Relaxed structures from a DFT study of the 180° domain wall on (11-20) in R3c LiNb0.136Ta0.864O3

They can include metastable forms and reference structures, such as a clean host or a free molecule. Learned potentials proposed many of the starting structures, and made any amorphous part.

The alloy with the wall at one place (Li44Nb6O132Ta38), relaxed in r2SCAN+rVV10:
220
Lattice="9.1828 2.9539 0 -9.1828 5.9078 0 4.5918 1.4768 28.1438" pbc="T T T"
O -1.544 2.264 0.305
O 3.042 4.874 0.334
O -6.134 5.219 0.308
O -1.544 7.83 0.344
O 3.136 2.042 0.642
O -1.451 4.999 0.642
Ta 1.844 0.605 1.288
Nb -2.773 3.567 1.274
Li 0.197 3.576 1.306
Ta 4.133 3.569 1.269
Li 7.098 3.592 1.312
Li -4.371 6.534 1.306
Ta -0.444 6.511 1.281
Li 2.508 6.534 1.304
O 5.434 4.995 1.933
O 0.844 7.947 1.937
O 5.425 2.29 2.212
O 0.835 5.24 2.219
O 0.847 1.932 2.271
O -3.742 4.887 2.263
O -1.439 3.398 2.835
O -6.032 6.346 2.834
O 3.151 3.761 2.932
O -1.44 6.717 2.935
O 7.737 3.511 3.192
O 3.147 6.462 3.188
Ta -0.483 2.075 3.831
Li 2.519 2.08 3.843
Ta 6.406 2.065 3.841
Li -2.083 5.034 3.829
Li 4.8 5.014 3.847
Li 0.2 7.967 3.839
Ta -5.073 5.016 3.855
Ta 1.826 5.015 3.853
O 0.859 3.499 4.496
O -3.737 6.456 4.491
O 0.859 0.789 4.749
O -3.729 3.749 4.745
O 5.46 3.398 4.846
O 0.866 6.351 4.85
O 3.158 4.881 5.409
O -1.434 7.838 5.409
O -1.432 2.279 5.482
O -6.024 5.222 5.484
O 3.16 2.027 5.74
O -1.437 4.983 5.741
Nb 1.785 0.599 6.401
Ta -2.781 3.545 6.403
Li 0.189 3.545 6.395
Ta 4.105 3.54 6.402
Li 7.077 3.555 6.392
Li -4.419 6.504 6.403
Ta -0.491 6.502 6.388
Li 2.502 6.508 6.403
O 5.454 4.981 7.05
O 0.863 7.936 7.055
O 5.452 2.271 7.314
O 0.856 5.221 7.313
O 0.862 1.928 7.388
O -3.726 4.878 7.39
O -1.429 3.399 7.955
O 3.162 3.744 8.045
O -6.018 6.356 7.957
O -1.429 6.704 8.044
O 7.748 3.501 8.3
O 3.16 6.457 8.299
Ta -5.082 5.022 8.948
Ta -0.494 2.063 8.964
Li 2.513 2.072 8.951
Ta 6.401 2.065 8.959
Li -2.095 5.026 8.955
Nb 1.787 5.023 8.955
Li 4.767 5.026 8.956
Li 0.198 7.982 8.961
O 0.857 3.505 9.61
O -3.729 6.455 9.609
O 10.044 3.756 9.861
O 5.455 6.704 9.864
O 5.454 3.396 9.955
O 0.862 6.353 9.951
O 3.162 4.879 10.523
O -1.431 7.83 10.518
O 7.74 5.223 10.598
O 3.148 8.18 10.595
O 3.156 2.029 10.861
O -1.431 4.981 10.861
Li 7.079 3.545 11.516
Li 0.194 3.559 11.526
Ta 4.106 3.554 11.509
Ta 10.999 3.55 11.514
Li -4.393 6.51 11.516
Ta -0.487 6.504 11.523
Li 2.501 6.5 11.506
Ta 6.397 6.509 11.514
O 5.449 4.985 12.167
O 0.853 7.94 12.162
O 5.452 2.28 12.432
O 0.859 5.237 12.43
O 0.859 1.928 12.501
O -3.731 4.887 12.501
O -1.431 3.4 13.062
O -6.026 6.353 13.063
O 3.151 3.75 13.164
O -1.443 6.702 13.166
O 7.741 3.504 13.417
O 3.148 6.459 13.412
Li 2.499 2.055 14.075
Ta 6.404 2.067 14.076
Li -2.101 5.013 14.068
Ta 1.823 5.016 14.073
Li 4.811 5.039 14.073
Ta 8.703 5.019 14.062
Li 0.221 7.994 14.077
Ta 4.107 7.972 14.07
O 0.845 3.514 14.719
O -3.747 6.468 14.721
O 10.039 3.768 14.98
O 5.445 6.718 14.973
O 5.444 3.403 15.076
O 0.852 6.353 15.077
O 3.139 4.894 15.641
O -1.45 7.847 15.64
O 7.721 5.247 15.696
O 3.132 8.196 15.694
O 3.139 2.046 15.971
O -1.46 4.996 15.971
Li 0.203 3.583 16.601
Ta 4.133 3.559 16.626
Li 7.111 3.579 16.603
Nb 11.01 3.573 16.649
Li -4.414 6.536 16.604
Ta -0.457 6.51 16.619
Li 2.522 6.54 16.601
Ta 6.429 6.521 16.636
O 5.429 5.001 17.267
O 0.836 7.957 17.266
O 5.336 2.269 17.603
O 9.922 4.885 17.573
O 0.741 5.222 17.603
O 5.333 7.831 17.567
O 3.058 3.722 18.245
O 7.649 6.331 18.217
O -1.529 6.676 18.242
O 3.06 9.285 18.212
O 7.559 3.596 18.554
O 2.959 6.553 18.553
Li 3.599 2.058 19.213
Li -0.988 5.016 19.206
Ta 1.956 5.02 19.186
Li 5.861 5.012 19.225
Ta 8.839 5.029 19.192
Ta -2.634 7.97 19.183
Li 1.286 7.964 19.218
Ta 4.261 7.972 19.189
O 0.669 3.597 19.844
O -3.916 6.548 19.84
O 5.267 3.346 20.124
O 0.673 6.302 20.126
O 9.847 3.706 20.181
O 5.247 6.655 20.174
O 7.545 5.196 20.748
O 2.956 8.153 20.743
O 2.957 4.832 20.837
O -1.632 7.786 20.838
O 2.955 2.126 21.094
O -1.634 5.078 21.09
Li 3.629 6.512 21.739
Ta 1.993 9.484 21.739
Li 1.313 3.578 21.753
Ta 4.284 3.585 21.758
Li 8.18 3.56 21.752
Li -3.29 6.524 21.752
Ta -0.309 6.542 21.762
Nb 6.604 6.537 21.758
O 5.246 5.084 22.41
O 0.663 8.043 22.41
O 5.234 2.23 22.746
O 9.834 4.841 22.661
O 0.641 5.187 22.75
O 5.238 7.799 22.657
O 2.935 3.706 23.304
O -1.652 6.664 23.303
O 7.536 6.325 23.392
O 2.948 9.271 23.394
O 7.542 3.61 23.643
O 2.959 6.563 23.644
Li 3.602 2.099 24.302
Li 5.911 5.034 24.307
Nb 8.905 5.042 24.319
Li -0.986 5.051 24.299
Ta 1.992 5.062 24.292
Ta -2.61 8.017 24.291
Li 1.31 7.986 24.313
Ta 4.287 8.013 24.304
O 0.661 3.597 24.959
O -3.928 6.556 24.96
O 5.254 3.352 25.214
O 0.665 6.307 25.213
O 9.848 3.714 25.308
O 5.253 6.677 25.307
O 2.97 4.819 25.927
O 7.548 5.179 25.873
O -1.616 7.78 25.928
O 2.961 8.133 25.873
O 12.151 5.068 26.212
O 7.562 8.026 26.208
Li 1.316 3.53 26.844
Li 8.163 3.536 26.834
Li -3.293 6.487 26.84
Li 3.571 6.481 26.836
Ta 4.255 3.539 26.875
Ta -0.346 6.502 26.861
Ta 6.549 6.501 26.858
Ta 1.974 9.451 26.885
O 5.261 5.072 27.498
O 0.676 8.023 27.498
O 5.363 2.24 27.809
O 9.949 4.847 27.836
O 0.764 5.191 27.799
O 5.362 7.806 27.841
